Relaxed structures from a DFT study of O2 on Se's site in free-standing monolayer 1T-ZrSe2

They can include metastable forms and reference structures, such as a clean host or a free molecule. Learned potentials proposed many of the starting structures, and made any amorphous part.

A slab (O2Se71Zr36), relaxed in HSE06:
109
Lattice="22.7534 0 0 -11.3767 19.705 0 0 0 19" pbc="T T F"
Se 20.766 1.024 7.584
Se -0.039 4.431 7.604
Se 1.996 0.996 7.668
Se 17.018 1.092 7.735
Se 7.674 4.4 7.71
Se 18.953 4.354 7.697
Se -1.91 7.666 7.738
Se 1.919 7.652 7.739
Se 5.673 7.662 7.724
Se 9.532 7.689 7.736
Se 3.771 10.946 7.749
Se 7.582 10.969 7.73
Se 11.4 10.972 7.749
Se 9.483 14.254 7.743
Se 7.562 17.484 7.728
Se 11.373 17.56 7.728
Se 9.434 1.104 7.816
Se 13.255 1.111 7.793
Se 3.741 4.293 7.819
Se 11.424 4.407 7.763
Se 15.145 4.377 7.783
Se 17.061 7.65 7.766
Se 13.289 7.662 7.78
Se -3.791 10.935 7.78
Se -0.007 10.933 7.771
Se 15.179 10.946 7.766
Se -5.691 14.215 7.769
Se -1.902 14.214 7.783
Se 1.878 14.22 7.773
Se 5.673 14.232 7.753
Se 13.275 14.272 7.764
Se -3.798 17.471 7.764
Se -0.023 17.501 7.779
Se 3.769 17.509 7.763
Se 5.629 1.095 7.877
Se -7.592 17.669 7.896
Zr -0.014 0.15 9.223
Zr -1.773 3.191 9.178
Zr 5.767 3.414 9.174
Zr 9.61 3.378 9.249
Zr -0.007 6.507 9.244
Zr 7.577 19.694 9.242
Zr 17.121 3.274 9.287
Zr 3.769 6.544 9.323
Zr 18.979 6.528 9.281
Zr 7.606 6.658 9.269
Zr -5.671 9.847 9.337
Zr -1.897 9.827 9.342
Zr 1.882 9.823 9.328
Zr 5.674 9.868 9.277
Zr 9.492 9.91 9.277
Zr 13.294 9.887 9.323
Zr -0.006 13.106 9.346
Zr 3.785 13.134 9.323
Zr -7.596 13.157 9.321
Zr 7.586 13.164 9.306
Zr 11.385 13.197 9.308
Zr -5.776 16.43 9.313
Zr 1.886 16.41 9.33
Zr 5.69 16.418 9.322
Zr -9.47 16.52 9.306
Zr 9.506 16.463 9.296
Zr -3.824 19.584 9.3
Zr -0.023 19.681 9.323
Zr 3.782 19.684 9.323
Zr 1.729 3.075 9.36
Zr 13.339 3.27 9.392
Zr 11.411 6.639 9.366
Zr 15.192 6.57 9.353
Zr -3.808 13.134 9.354
Zr -1.91 16.366 9.372
Zr 3.756 0.33 9.717
O -0.093 2.149 9.859
O 2.859 1.966 10.452
Se 19.041 2.186 10.801
Se -1.866 5.353 10.801
Se 1.862 5.382 10.827
Se 5.742 5.54 10.824
Se 7.593 8.785 10.845
Se 9.494 18.682 10.815
Se 11.324 2.202 10.892
Se 15.198 2.178 10.901
Se 17.099 5.445 10.875
Se 9.479 5.485 10.857
Se 13.284 5.486 10.915
Se -3.79 8.706 10.881
Se 0.001 8.698 10.86
Se 3.806 8.74 10.867
Se 11.366 8.796 10.89
Se 15.169 8.763 10.897
Se -5.708 12.033 10.896
Se -1.899 12.015 10.902
Se 1.901 12.018 10.89
Se 5.694 12.033 10.863
Se 9.479 12.058 10.862
Se 13.261 12.058 10.883
Se -7.623 15.334 10.894
Se -3.811 15.303 10.9
Se 0.003 15.306 10.908
Se 3.788 15.318 10.885
Se 7.592 15.341 10.867
Se 11.359 15.354 10.873
Se -5.643 18.527 10.943
Se -1.898 18.589 10.897
Se 1.88 18.605 10.891
Se 5.698 18.616 10.86
Se -9.629 18.668 10.913
Se 7.618 2.05 11.071
Se 5.276 2.128 11.416

A slab (O2Se71Zr36, charge -1, net moment 1 μB), relaxed in r2SCAN+rVV10:
109
Lattice="22.7573 0 0 -11.3786 19.7084 0 0 0 19" pbc="T T F"
Se 3.784 4.373 7.739
Se 5.679 1.049 7.829
Se 20.788 1.055 7.845
Se 7.586 4.36 7.768
Se 11.374 4.353 7.797
Se 15.157 4.377 7.827
Se 1.852 7.678 7.83
Se 5.673 7.674 7.768
Se 9.477 7.66 7.755
Se 13.282 7.671 7.78
Se 7.561 10.958 7.795
Se 11.388 10.95 7.779
Se 15.207 10.969 7.834
Se 9.473 14.222 7.825
Se 1.836 0.995 7.853
Se 9.5 1.049 7.859
Se 13.335 1.039 7.924
Se -0.117 4.376 7.853
Se -1.92 7.666 7.907
Se 17.122 7.65 7.86
Se -3.766 10.96 7.9
Se -0.019 10.967 7.909
Se 3.762 10.986 7.859
Se -1.885 14.24 7.93
Se -5.666 14.25 7.899
Se 1.892 14.27 7.946
Se 5.671 14.313 7.922
Se 13.291 14.287 7.859
Se -7.596 17.496 7.906
Se -3.786 17.492 7.908
Se 0.03 17.496 7.946
Se 19.081 4.291 8.01
Se 3.826 17.538 8.022
Se 11.361 17.663 8.008
Se 17.198 1.018 8.092
Se 7.585 17.67 8.091
Zr 1.788 3.219 9.323
Zr 5.649 3.282 9.307
Zr 3.771 6.535 9.306
Zr 7.57 6.56 9.312
Zr 11.376 6.565 9.324
Zr 9.477 9.854 9.323
Zr 13.28 9.856 9.341
Zr 3.717 0.025 9.409
Zr 7.562 0.001 9.433
Zr 9.475 3.274 9.361
Zr 13.287 3.278 9.396
Zr 17.082 3.287 9.41
Zr -0.014 6.485 9.411
Zr 15.183 6.566 9.365
Zr -5.675 9.841 9.421
Zr 1.885 9.831 9.433
Zr 5.677 9.853 9.36
Zr 11.382 13.149 9.362
Zr -7.59 13.157 9.42
Zr 7.585 13.152 9.394
Zr 9.492 16.433 9.409
Zr 11.398 0.001 9.468
Zr 18.986 6.493 9.482
Zr -1.891 9.82 9.495
Zr -3.792 13.137 9.483
Zr 0.008 13.137 9.503
Zr 3.803 13.153 9.467
Zr -5.713 16.442 9.493
Zr -1.893 16.43 9.502
Zr 13.22 16.479 9.482
Zr 15.254 0.028 9.599
Zr 1.933 16.444 9.563
Zr 5.754 16.48 9.597
Zr 22.592 0.241 9.766
Zr 20.988 3.018 9.767
Zr 19.242 0.159 9.925
O 0.226 2.32 10.183
O 20.952 1.147 10.648
Se 3.764 2.241 10.921
Se 7.556 2.23 10.928
Se 1.927 5.424 10.921
Se 5.684 5.471 10.884
Se 9.468 5.491 10.897
Se 13.247 5.505 10.925
Se 3.814 8.713 10.929
Se 7.593 8.739 10.896
Se 11.368 8.753 10.895
Se 15.143 8.767 10.942
Se 9.495 12.005 10.923
Se 13.267 12.016 10.941
Se 11.349 2.229 10.972
Se 15.1 2.262 11.044
Se 17.007 5.552 10.999
Se 0.024 8.733 11.007
Se -3.81 8.755 11.025
Se -5.71 12.032 11.003
Se -1.9 12.039 11.05
Se 1.915 12.018 11.027
Se 5.71 11.999 10.971
Se 7.613 15.23 11.043
Se 11.416 15.237 10.998
Se -7.597 15.316 11.024
Se -3.799 15.329 11.049
Se -5.701 18.647 11.005
Se -1.91 18.642 11.026
Se -1.844 5.447 11.068
Se -0.01 15.323 11.077
Se 3.803 15.296 11.098
Se 1.873 18.638 11.098
Se -9.479 18.672 11.068
Se 5.715 18.628 11.205
Se 18.67 2.465 11.261
Se 9.574 18.219 11.261

A slab (O2Se71Zr36, charge -1, net moment 1 μB), relaxed in r2SCAN+rVV10:
109
Lattice="22.7573 0 0 -11.3786 19.7084 0 0 0 19" pbc="T T F"
Se 20.773 1.007 7.445
Se 18.947 4.369 7.53
Se -0.035 4.452 7.48
Se 1.993 0.992 7.589
Se 17.012 1.077 7.585
Se 15.15 4.384 7.624
Se -1.902 7.691 7.613
Se 17.054 7.679 7.617
Se 7.563 17.464 7.619
Se 11.38 17.554 7.648
Se 13.242 1.086 7.673
Se 11.379 4.381 7.71
Se 1.955 7.644 7.699
Se 5.673 7.621 7.749
Se 9.474 7.666 7.711
Se 13.259 7.677 7.663
Se 0.009 10.945 7.696
Se 3.787 10.927 7.709
Se 7.567 10.94 7.697
Se -3.791 10.972 7.679
Se 11.372 10.968 7.678
Se 15.168 10.978 7.669
Se -1.905 14.246 7.721
Se 1.885 14.213 7.702
Se 5.671 14.209 7.681
Se 9.474 14.237 7.668
Se -5.693 14.276 7.722
Se 13.271 14.282 7.692
Se -0.026 17.505 7.719
Se 3.769 17.493 7.665
Se 9.445 1.092 7.76
Se 7.623 4.377 7.789
Se -3.804 17.543 7.769
Se 5.613 1.123 7.935
Se 3.797 4.254 7.889
Se -7.584 17.704 7.879
Zr -1.823 3.206 9.02
Zr -0.009 0.175 9.135
Zr 17.08 3.275 9.126
Zr -0.019 6.523 9.136
Zr 18.97 6.534 9.125
Zr 7.583 19.701 9.105
Zr 13.276 3.278 9.236
Zr 15.185 6.567 9.19
Zr -1.908 9.846 9.237
Zr -5.686 9.862 9.214
Zr 9.49 9.879 9.244
Zr 13.28 9.876 9.226
Zr -7.597 13.176 9.249
Zr 7.586 13.152 9.248
Zr 11.382 13.188 9.24
Zr 5.687 16.417 9.228
Zr -9.48 16.522 9.244
Zr 9.503 16.465 9.206
Zr 3.793 19.701 9.209
Zr 1.677 3.119 9.271
Zr 9.501 3.294 9.318
Zr 3.773 6.499 9.343
Zr 7.602 6.608 9.323
Zr 11.399 6.584 9.264
Zr 1.884 9.816 9.276
Zr 5.674 9.842 9.273
Zr -0.011 13.121 9.275
Zr 3.784 13.127 9.269
Zr -3.817 13.166 9.276
Zr -1.919 16.408 9.325
Zr 1.884 16.416 9.254
Zr -5.769 16.491 9.316
Zr -0.001 19.699 9.273
Zr 5.776 3.333 9.399
Zr -3.799 19.675 9.359
Zr 3.702 0.337 9.738
O -0.165 2.167 9.744
O 2.628 1.907 10.409
Se 19.031 2.196 10.65
Se -1.906 5.357 10.664
Se 17.092 5.449 10.719
Se 5.706 18.629 10.746
Se 9.469 18.693 10.709
Se 11.449 2.178 10.845
Se 15.225 2.192 10.753
Se 1.792 5.38 10.787
Se 13.313 5.48 10.794
Se -3.805 8.701 10.752
Se -0.03 8.696 10.775
Se 15.179 8.749 10.772
Se 7.604 8.803 10.85
Se 11.395 8.782 10.81
Se -5.71 12.028 10.808
Se -1.908 12.015 10.82
Se 1.889 12.025 10.832
Se 5.692 12.044 10.824
Se 9.483 12.062 10.808
Se 13.265 12.053 10.801
Se -7.64 15.334 10.847
Se 0.015 15.311 10.844
Se 3.798 15.326 10.812
Se 7.589 15.349 10.788
Se 11.343 15.352 10.802
Se 1.92 18.607 10.811
Se 9.527 5.503 10.862
Se 5.719 5.576 10.919
Se 3.778 8.754 10.855
Se -3.8 15.306 10.864
Se -9.691 18.643 10.867
Se -1.854 18.594 10.885
Se 7.786 2.138 10.995
Se -5.645 18.561 10.97
Se 4.973 2.092 11.555

A slab (O2Se71Zr36, charge -1, net moment 1 μB), relaxed in HSE06:
109
Lattice="22.7534 0 0 -11.3767 19.705 0 0 0 19" pbc="T T F"
Se 3.775 4.367 7.741
Se 9.474 7.657 7.735
Se 5.678 1.041 7.84
Se 11.373 4.345 7.789
Se 7.582 4.352 7.759
Se 15.156 4.373 7.827
Se 1.845 7.68 7.835
Se 5.666 7.672 7.755
Se 13.283 7.67 7.768
Se 7.555 10.96 7.782
Se 11.389 10.951 7.765
Se 15.212 10.972 7.838
Se 9.471 14.223 7.822
Se 1.836 0.99 7.869
Se 9.5 1.039 7.869
Se 13.334 1.031 7.938
Se 20.781 1.051 7.862
Se -0.121 4.377 7.867
Se -1.92 7.67 7.921
Se 17.124 7.654 7.865
Se -3.762 10.965 7.921
Se -0.024 10.972 7.93
Se 3.754 10.992 7.862
Se -5.658 14.251 7.922
Se 5.664 14.319 7.933
Se 13.296 14.287 7.863
Se -7.59 17.492 7.924
Se -3.782 17.484 7.935
Se 19.079 4.291 8.019
Se -1.883 14.24 7.962
Se 1.887 14.273 7.972
Se 0.03 17.489 7.975
Se 3.824 17.535 8.047
Se 11.361 17.662 8.018
Se 17.198 1.014 8.109
Se 7.58 17.672 8.107
Zr 1.78 3.216 9.333
Zr 5.647 3.283 9.301
Zr 3.768 6.534 9.297
Zr 7.568 6.56 9.29
Zr 11.374 6.563 9.304
Zr 5.674 9.852 9.345
Zr 9.476 9.853 9.299
Zr 13.28 9.856 9.328
Zr 3.714 0.027 9.426
Zr 7.559 0.001 9.446
Zr 9.474 3.272 9.353
Zr 13.286 3.276 9.393
Zr 17.084 3.286 9.419
Zr -0.017 6.485 9.421
Zr 15.181 6.565 9.355
Zr -5.673 9.839 9.428
Zr 1.884 9.831 9.438
Zr 11.38 13.149 9.351
Zr -7.589 13.156 9.428
Zr 7.584 13.151 9.385
Zr 9.492 16.435 9.415
Zr 11.397 0.001 9.485
Zr 18.982 6.49 9.488
Zr -1.891 9.818 9.512
Zr -3.793 13.136 9.51
Zr 0.008 13.137 9.531
Zr 3.803 13.153 9.478
Zr -5.715 16.44 9.516
Zr -1.893 16.428 9.534
Zr 13.216 16.479 9.489
Zr 15.255 0.03 9.617
Zr 1.936 16.443 9.592
Zr 5.758 16.48 9.616
Zr 22.584 0.245 9.776
Zr 20.985 3.014 9.776
Zr 19.245 0.163 9.938
O 0.221 2.318 10.184
O 20.95 1.147 10.654
Se 3.767 2.246 10.924
Se 7.556 2.24 10.925
Se 1.933 5.427 10.921
Se 5.688 5.475 10.868
Se 9.466 5.497 10.875
Se 13.241 5.511 10.91
Se 3.821 8.71 10.918
Se 7.595 8.736 10.871
Se 11.362 8.751 10.871
Se 15.133 8.764 10.933
Se 9.495 11.996 10.905
Se 13.259 12.009 10.932
Se 11.346 2.24 10.97
Se 15.096 2.272 11.047
Se 16.999 5.555 10.996
Se 0.029 8.732 11.014
Se -3.813 8.753 11.032
Se -5.715 12.026 11.014
Se 1.924 12.012 11.038
Se 5.717 11.99 10.963
Se 7.62 15.22 11.042
Se 11.412 15.227 10.993
Se -7.6 15.31 11.034
Se -5.698 18.648 11.019
Se -1.908 18.647 11.044
Se -1.845 5.453 11.074
Se -1.898 12.035 11.071
Se -3.8 15.327 11.073
Se -0.007 15.321 11.103
Se 3.809 15.29 11.113
Se 1.875 18.642 11.116
Se -9.475 18.664 11.076
Se 5.717 18.626 11.22
Se 18.671 2.472 11.265
Se 9.579 18.216 11.263

A slab (O2Se71Zr36, charge -2), relaxed in r2SCAN+rVV10:
109
Lattice="22.7573 0 0 -11.3786 19.7084 0 0 0 19" pbc="T T F"
Se 3.786 4.377 7.735
Se 9.478 7.664 7.749
Se 1.841 0.995 7.847
Se 5.681 1.049 7.835
Se 20.786 1.053 7.831
Se -0.114 4.384 7.845
Se 7.586 4.361 7.766
Se 11.375 4.352 7.795
Se 15.159 4.379 7.832
Se 1.851 7.684 7.834
Se 5.672 7.677 7.766
Se 13.288 7.675 7.781
Se 7.558 10.963 7.796
Se 11.392 10.959 7.782
Se 15.212 10.975 7.846
Se 9.474 14.225 7.835
Se 9.497 1.047 7.867
Se 13.33 1.04 7.928
Se -1.922 7.671 7.915
Se 17.123 7.654 7.869
Se -3.767 10.963 7.917
Se -0.021 10.97 7.923
Se 3.758 10.989 7.866
Se -1.887 14.242 7.948
Se -5.666 14.252 7.918
Se 5.668 14.312 7.93
Se 13.292 14.29 7.872
Se -7.595 17.495 7.918
Se -3.788 17.493 7.925
Se 19.077 4.297 8.009
Se 1.889 14.27 7.96
Se 0.026 17.496 7.96
Se 3.824 17.538 8.028
Se 11.363 17.659 8.012
Se 17.192 1.025 8.089
Se 7.586 17.662 8.09
Zr 1.792 3.229 9.312
Zr 5.652 3.285 9.307
Zr 3.776 6.541 9.306
Zr 7.573 6.563 9.306
Zr 11.379 6.567 9.316
Zr 9.479 9.857 9.317
Zr 13.279 9.859 9.346
Zr 3.715 0.031 9.413
Zr 7.564 0.003 9.446
Zr 9.478 3.276 9.36
Zr 13.29 3.278 9.397
Zr 17.086 3.287 9.417
Zr -0.013 6.493 9.41
Zr 15.183 6.565 9.373
Zr -5.678 9.842 9.436
Zr 1.887 9.835 9.444
Zr 5.68 9.859 9.361
Zr -7.592 13.158 9.438
Zr 7.587 13.158 9.399
Zr 11.378 13.154 9.377
Zr 9.491 16.443 9.42
Zr 11.4 0.005 9.476
Zr 18.983 6.494 9.489
Zr -1.892 9.824 9.507
Zr -3.794 13.141 9.5
Zr 0.009 13.14 9.518
Zr 3.806 13.158 9.477
Zr -5.716 16.447 9.51
Zr -1.893 16.433 9.519
Zr 13.218 16.479 9.493
Zr 15.258 0.03 9.6
Zr 1.934 16.448 9.572
Zr 5.756 16.485 9.6
Zr 22.595 0.245 9.751
Zr 20.991 3.024 9.75
Zr 19.246 0.164 9.908
O 0.228 2.324 10.169
O 20.956 1.151 10.628
Se 3.762 2.245 10.919
Se 7.555 2.237 10.931
Se 1.927 5.422 10.917
Se 5.686 5.475 10.88
Se 9.468 5.495 10.89
Se 13.242 5.506 10.923
Se 3.816 8.711 10.931
Se 7.595 8.739 10.89
Se 11.364 8.752 10.89
Se 15.138 8.767 10.947
Se 9.491 12.002 10.926
Se 13.264 12.013 10.949
Se 11.347 2.233 10.975
Se 15.097 2.261 11.046
Se 17.007 5.552 11.003
Se 0.023 8.728 11.014
Se -3.81 8.752 11.036
Se -5.713 12.032 11.018
Se 1.915 12.017 11.038
Se 5.708 11.997 10.976
Se 7.608 15.231 11.049
Se 11.414 15.239 11.007
Se -7.602 15.32 11.039
Se -1.911 18.646 11.039
Se -5.706 18.652 11.016
Se -1.841 5.44 11.068
Se -1.901 12.037 11.064
Se -3.802 15.33 11.065
Se -0.009 15.325 11.091
Se 3.803 15.298 11.105
Se 1.874 18.64 11.105
Se -9.486 18.682 11.071
Se 5.715 18.63 11.203
Se 18.673 2.458 11.261
Se 9.567 18.23 11.265

A slab (O2Se71Zr36, charge -2), relaxed in HSE06:
109
Lattice="22.7534 0 0 -11.3767 19.705 0 0 0 19" pbc="T T F"
Se 3.781 4.371 7.736
Se 9.478 7.661 7.738
Se 5.68 1.043 7.837
Se 20.779 1.049 7.843
Se 11.376 4.346 7.79
Se 7.586 4.355 7.759
Se 15.158 4.374 7.833
Se 1.848 7.68 7.837
Se 5.669 7.674 7.759
Se 13.289 7.671 7.774
Se 7.556 10.962 7.79
Se 11.393 10.956 7.774
Se 15.213 10.972 7.844
Se 9.472 14.222 7.834
Se 1.841 0.99 7.856
Se 9.498 1.04 7.868
Se 13.332 1.034 7.936
Se -0.117 4.381 7.856
Se -1.921 7.667 7.923
Se 17.125 7.651 7.871
Se -3.764 10.96 7.922
Se -0.021 10.968 7.931
Se 3.755 10.988 7.868
Se -5.662 14.248 7.923
Se 5.666 14.311 7.936
Se 13.293 14.288 7.872
Se -7.592 17.49 7.923
Se -3.784 17.485 7.931
Se 19.077 4.293 8.018
Se -1.884 14.238 7.957
Se 1.889 14.267 7.97
Se 0.029 17.489 7.97
Se 3.825 17.533 8.042
Se 11.362 17.655 8.018
Se 17.192 1.02 8.101
Se 7.584 17.66 8.102
Zr 1.783 3.219 9.319
Zr 5.65 3.282 9.298
Zr 3.775 6.536 9.298
Zr 7.572 6.559 9.292
Zr 11.378 6.563 9.303
Zr 9.478 9.853 9.304
Zr 13.278 9.855 9.336
Zr 3.715 0.027 9.419
Zr 7.564 0.001 9.444
Zr 9.477 3.273 9.352
Zr 13.29 3.275 9.394
Zr 17.088 3.283 9.423
Zr -0.013 6.488 9.419
Zr 15.182 6.561 9.367
Zr -5.675 9.838 9.435
Zr 1.888 9.832 9.444
Zr 5.679 9.855 9.353
Zr 11.377 13.15 9.368
Zr -7.59 13.154 9.435
Zr 7.587 13.155 9.395
Zr 9.492 16.441 9.425
Zr 11.401 0.002 9.48
Zr 18.98 6.491 9.493
Zr -1.891 9.819 9.51
Zr -3.792 13.137 9.503
Zr 0.01 13.135 9.526
Zr 3.807 13.155 9.48
Zr -5.715 16.442 9.511
Zr -1.891 16.428 9.526
Zr 13.215 16.474 9.493
Zr 15.26 0.029 9.609
Zr 1.937 16.444 9.582
Zr 5.759 16.482 9.61
Zr 22.588 0.246 9.754
Zr 20.988 3.015 9.755
Zr 19.249 0.165 9.917
O 0.225 2.317 10.165
O 20.954 1.148 10.627
Se 3.766 2.245 10.916
Se 7.554 2.237 10.922
Se 1.932 5.421 10.915
Se 5.689 5.473 10.866
Se 9.467 5.494 10.874
Se 13.238 5.506 10.913
Se 3.819 8.706 10.922
Se 7.597 8.734 10.875
Se 11.361 8.747 10.874
Se 15.133 8.763 10.937
Se 9.492 11.995 10.914
Se 13.26 12.006 10.938
Se 11.344 2.234 10.968
Se 15.093 2.263 11.047
Se 17.001 5.551 11
Se -3.81 8.749 11.035
Se 0.026 8.727 11.014
Se -5.713 12.026 11.015
Se 1.917 12.011 11.038
Se 5.712 11.989 10.969
Se 7.611 15.222 11.048
Se 11.413 15.23 11.001
Se -7.6 15.313 11.035
Se -5.701 18.646 11.015
Se -1.911 18.643 11.038
Se -1.841 5.44 11.071
Se -1.9 12.033 11.066
Se -3.801 15.325 11.066
Se -0.01 15.319 11.096
Se 3.804 15.29 11.11
Se 1.872 18.636 11.109
Se -9.481 18.673 11.071
Se 5.714 18.624 11.212
Se 18.675 2.459 11.262
Se 9.572 18.225 11.264

A slab (O2Se71Zr36), relaxed in r2SCAN+rVV10:
109
Lattice="22.7573 0 0 -11.3786 19.7084 0 0 0 19" pbc="T T F"
Se 20.765 1.151 7.141
Se 1.941 1.036 7.253
Se 0.022 4.486 7.268
Se 5.692 1.092 7.449
Se 17.102 1.081 7.431
Se 3.76 4.36 7.417
Se 18.995 4.386 7.402
Se -7.567 17.493 7.449
Se 11.367 17.487 7.441
Se 3.736 17.554 7.449
Se 9.476 1.106 7.505
Se 13.269 1.115 7.487
Se 7.586 4.389 7.502
Se 11.382 4.386 7.522
Se 15.195 4.376 7.492
Se -1.904 7.694 7.458
Se 1.925 7.696 7.463
Se 5.703 7.677 7.525
Se 13.287 7.659 7.538
Se 17.075 7.665 7.499
Se -3.789 10.951 7.516
Se 0.015 10.957 7.512
Se 3.826 10.956 7.55
Se 15.182 10.951 7.528
Se -5.689 14.226 7.514
Se -1.895 14.233 7.515
Se 1.915 14.227 7.526
Se 13.276 14.218 7.487
Se 7.621 17.41 7.491
Se -3.792 17.522 7.498
Se -0.014 17.529 7.501
Se 9.491 7.671 7.556
Se 7.62 10.921 7.556
Se 11.38 10.95 7.557
Se 5.743 14.223 7.592
Se 9.466 14.397 7.695
Zr 22.633 0.11 8.836
Zr -1.748 3.218 8.846
Zr 1.728 3.154 8.881
Zr 7.756 19.674 8.925
Zr 3.747 0.005 8.95
Zr 15.198 0.055 9.024
Zr 5.637 3.276 8.997
Zr 17.137 3.266 8.973
Zr -3.761 6.534 9.015
Zr 3.764 6.508 9.01
Zr 0.012 6.565 8.964
Zr 5.606 16.533 8.952
Zr 13.232 16.463 8.986
Zr 7.569 0.001 9.059
Zr 11.38 0.007 9.068
Zr 9.466 3.277 9.083
Zr 13.291 3.291 9.067
Zr 7.577 6.553 9.097
Zr 11.397 6.555 9.098
Zr 15.204 6.566 9.074
Zr -5.673 9.848 9.087
Zr -1.894 9.849 9.071
Zr 5.661 9.819 9.148
Zr 1.9 9.86 9.076
Zr 13.295 9.875 9.091
Zr 7.665 13.034 9.055
Zr -3.79 13.144 9.084
Zr 0.006 13.141 9.077
Zr -7.581 13.155 9.097
Zr 3.813 13.157 9.129
Zr 11.388 13.195 9.082
Zr -5.718 16.43 9.065
Zr -1.92 16.433 9.068
Zr 1.861 16.432 9.075
Zr 9.526 9.824 9.16
Zr 9.509 16.697 9.352
O -0.031 2.159 9.48
O 9.57 18.855 9.568
Se 19.151 2.135 10.487
Se 3.655 2.195 10.503
Se -1.837 5.349 10.5
Se 1.844 5.345 10.504
Se 5.773 18.664 10.525
Se -9.654 18.752 10.485
Se 7.533 2.2 10.607
Se 11.39 2.196 10.632
Se 15.245 2.202 10.595
Se 5.641 5.435 10.606
Se 17.129 5.423 10.592
Se 13.307 5.461 10.647
Se -3.768 8.714 10.619
Se 0.007 8.707 10.599
Se 3.771 8.702 10.64
Se 15.199 8.741 10.649
Se -5.682 12.041 10.648
Se -1.89 12.037 10.639
Se -3.798 15.341 10.635
Se -0.006 15.338 10.637
Se -7.601 15.367 10.615
Se 3.777 15.378 10.618
Se -1.911 18.629 10.627
Se 1.92 18.646 10.606
Se -5.758 18.651 10.582
Se 9.481 5.461 10.654
Se 7.587 8.729 10.681
Se 11.417 8.746 10.685
Se 1.893 12.036 10.655
Se 5.716 12.044 10.671
Se 9.508 12.046 10.691
Se 13.288 12.05 10.659
Se 11.521 15.343 10.654
Se 7.344 15.32 10.763
Se 8.721 16.848 11.859

A slab (O2Se71Zr36), relaxed in HSE06:
109
Lattice="22.7534 0 0 -11.3767 19.705 0 0 0 19" pbc="T T F"
Se 20.752 1.155 7.135
Se 1.935 1.037 7.245
Se 0.019 4.494 7.265
Se 5.687 1.097 7.437
Se 17.098 1.085 7.423
Se 3.752 4.364 7.411
Se 18.993 4.39 7.391
Se -7.57 17.494 7.441
Se 11.356 17.484 7.44
Se 3.732 17.557 7.444
Se 9.471 1.111 7.493
Se 13.263 1.12 7.475
Se 7.58 4.395 7.492
Se 11.376 4.391 7.508
Se 15.189 4.382 7.476
Se -1.902 7.699 7.454
Se 1.92 7.703 7.464
Se 5.697 7.683 7.524
Se 9.483 7.676 7.547
Se 13.28 7.665 7.525
Se 17.072 7.67 7.488
Se -3.788 10.954 7.51
Se 0.016 10.959 7.514
Se 15.178 10.954 7.519
Se -5.69 14.226 7.506
Se -1.895 14.233 7.511
Se 1.916 14.227 7.528
Se 13.268 14.22 7.482
Se 7.615 17.408 7.494
Se -3.793 17.522 7.489
Se -0.016 17.53 7.494
Se 7.614 10.924 7.56
Se 3.823 10.961 7.557
Se 11.374 10.954 7.553
Se 5.744 14.228 7.607
Se 9.458 14.401 7.704
Zr 22.616 0.113 8.823
Zr -1.749 3.222 8.837
Zr 3.742 0.009 8.939
Zr 1.718 3.15 8.868
Zr 7.752 19.674 8.918
Zr 7.563 0.006 9.043
Zr 15.19 0.066 9.011
Zr 5.631 3.279 8.981
Zr 13.284 3.297 9.049
Zr 17.13 3.273 8.954
Zr -3.762 6.539 9.001
Zr 3.76 6.508 9.003
Zr 0.011 6.569 8.966
Zr 5.597 16.543 8.955
Zr 13.223 16.466 8.978
Zr 11.374 0.012 9.056
Zr 9.459 3.281 9.067
Zr 7.571 6.556 9.088
Zr 11.393 6.558 9.083
Zr 15.199 6.571 9.055
Zr 5.657 9.82 9.149
Zr -5.675 9.853 9.075
Zr -1.896 9.852 9.065
Zr 1.899 9.863 9.079
Zr 13.291 9.879 9.079
Zr 7.667 13.029 9.065
Zr -3.79 13.147 9.076
Zr 0.005 13.143 9.075
Zr -7.581 13.16 9.086
Zr 3.814 13.161 9.133
Zr 11.385 13.199 9.078
Zr -5.723 16.431 9.053
Zr -1.925 16.435 9.057
Zr 1.854 16.435 9.068
Zr 9.524 9.821 9.15
Zr 9.5 16.7 9.36
O -0.038 2.162 9.455
O 9.561 18.856 9.556
Se 19.14 2.144 10.472
Se 3.651 2.198 10.487
Se 1.841 5.343 10.494
Se -1.844 5.353 10.489
Se 5.766 18.675 10.518
Se -9.653 18.755 10.47
Se 7.529 2.204 10.589
Se 11.386 2.203 10.613
Se 15.238 2.211 10.576
Se 5.637 5.434 10.592
Se 17.121 5.427 10.572
Se 9.479 5.463 10.637
Se 13.302 5.465 10.627
Se -3.772 8.715 10.606
Se 0.002 8.711 10.595
Se 3.768 8.7 10.636
Se 15.194 8.742 10.632
Se -5.684 12.043 10.635
Se -1.894 12.04 10.63
Se 13.287 12.052 10.647
Se -3.8 15.344 10.622
Se -0.011 15.344 10.628
Se 11.523 15.347 10.649
Se -7.599 15.368 10.601
Se 3.769 15.388 10.614
Se -1.915 18.633 10.611
Se -5.759 18.653 10.566
Se 1.916 18.652 10.592
Se 7.587 8.727 10.673
Se 11.416 8.746 10.671
Se 1.889 12.041 10.653
Se 5.714 12.043 10.673
Se 9.51 12.043 10.687
Se 7.337 15.333 10.754
Se 8.721 16.833 11.865
